Relaxed crystal structures

LiAg2Ge (Fm-3m), relaxed in PBE:
{"group": "Fm-3m", "cell": {"a": 6.431}, "sites": [["Li", "4a", 0, 0, 0], ["Ag", "8c", 0.25, 0.25, 0.25], ["Ge", "4b", 0.5, 0.5, 0.5]]}

Li2AlGe (F-43m), relaxed in PBE:
{"group": "F-43m", "cell": {"a": 6.407}, "sites": [["Ge", "4a", 0, 0, 0], ["Li", "4b", 0.5, 0.5, 0.5], ["Al", "4c", 0.25, 0.25, 0.25], ["Li", "4d", 0.75, 0.75, 0.75]]}

Li8MgGe (R-3m), relaxed in PBE:
{"group": "R-3m", "cell": {"a": 4.612, "c": 28.797}, "sites": [["Ge", "3a", 0, 0, 0], ["Mg", "3b", 0, 0, 0.5], ["Li", "6c", 0, 0, 0.0925], ["Li", "6c", 0, 0, 0.2005], ["Li", "6c", 0, 0, 0.3047], ["Li", "6c", 0, 0, 0.3914]]}

Li2ZnGe (P63/mmc), relaxed in PBE:
{"group": "P6_3/mmc", "cell": {"a": 4.298, "c": 8.27}, "sites": [["Ge", "2c", "1/3", "2/3", 0.25], ["Zn", "2b", 0, 0, 0.25], ["Li", "4f", "1/3", "2/3", 0.5823]]}

Li8MgGe (R3m), relaxed in PBE:
{"group": "R3m", "cell": {"a": 4.619, "c": 29.55}, "sites": [["Ge", "3a", 0, 0, 0], ["Li", "3a", 0, 0, 0.0902], ["Li", "3a", 0, 0, 0.1951], ["Mg", "3a", 0, 0, 0.2992], ["Li", "3a", 0, 0, 0.3946], ["Li", "3a", 0, 0, 0.4972], ["Li", "3a", 0, 0, 0.5975], ["Li", "3a", 0, 0, 0.6916], ["Li", "3a", 0, 0, 0.7998], ["Li", "3a", 0, 0, 0.9065]]}

Li8MgGe (R3m), relaxed in PBE:
{"group": "R3m", "cell": {"a": 4.608, "c": 29.097}, "sites": [["Ge", "3a", 0, 0, 0], ["Mg", "3a", 0, 0, 0.0949], ["Li", "3a", 0, 0, 0.1994], ["Li", "3a", 0, 0, 0.3042], ["Li", "3a", 0, 0, 0.3891], ["Li", "3a", 0, 0, 0.4971], ["Li", "3a", 0, 0, 0.6103], ["Li", "3a", 0, 0, 0.698], ["Li", "3a", 0, 0, 0.8054], ["Li", "3a", 0, 0, 0.91]]}

Li8MgGe (P-4m2), relaxed in PBE:
{"group": "P-4m2", "cell": {"a": 4.565, "c": 17.628}, "sites": [["Li", "1a", 0, 0, 0], ["Li", "1b", 0.5, 0.5, 0], ["Ge", "2g", 0, 0.5, 0.0889], ["Li", "2g", 0, 0.5, 0.9243], ["Mg", "2e", 0, 0, 0.1774], ["Li", "2f", 0.5, 0.5, 0.1708], ["Li", "2g", 0, 0.5, 0.2764], ["Li", "2g", 0, 0.5, 0.7103], ["Li", "2e", 0, 0, 0.3878], ["Li", "2f", 0.5, 0.5, 0.3925], ["Li", "2g", 0, 0.5, 0.4976]]}

Li8MgGe (P4/nmm), relaxed in PBE:
{"group": "P4/nmm", "origin": 1, "cell": {"a": 4.549, "c": 17.935}, "sites": [["Mg", "2a", 0, 0, 0], ["Ge", "2c", 0, 0.5, 0.0949], ["Li", "2c", 0, 0.5, 0.9012], ["Li", "4f", 0, 0, 0.1787], ["Li", "2c", 0, 0.5, 0.2741], ["Li", "2c", 0, 0.5, 0.7105], ["Li", "4f", 0, 0, 0.3893], ["Li", "2c", 0, 0.5, 0.4974]]}

Li8MgGe (Pmm2), relaxed in PBE:
{"group": "Pmm2", "cell": {"a": 4.563, "b": 4.533, "c": 17.89}, "sites": [["Li", "1a", 0, 0, 0], ["Mg", "1d", 0.5, 0.5, -0.0001], ["Ge", "1b", 0, 0.5, 0.0928], ["Ge", "1c", 0.5, 0, 0.9085], ["Li", "1c", 0.5, 0, 0.0881], ["Li", "1b", 0, 0.5, 0.9121], ["Mg", "1a", 0, 0, 0.1854], ["Li", "1d", 0.5, 0.5, 0.1791], ["Li", "1a", 0, 0, 0.831], ["Li", "1d", 0.5, 0.5, 0.8301], ["Li", "1b", 0, 0.5, 0.2869], ["Li", "1c", 0.5, 0, 0.2954], ["Li", "1c", 0.5, 0, 0.7383], ["Li", "1b", 0, 0.5, 0.7196], ["Li", "1a", 0, 0, 0.3942], ["Li", "1d", 0.5, 0.5, 0.4], ["Li", "1a", 0, 0, 0.6185], ["Li", "1d", 0.5, 0.5, 0.62], ["Li", "1b", 0, 0.5, 0.505], ["Li", "1c", 0.5, 0, 0.5094]]}
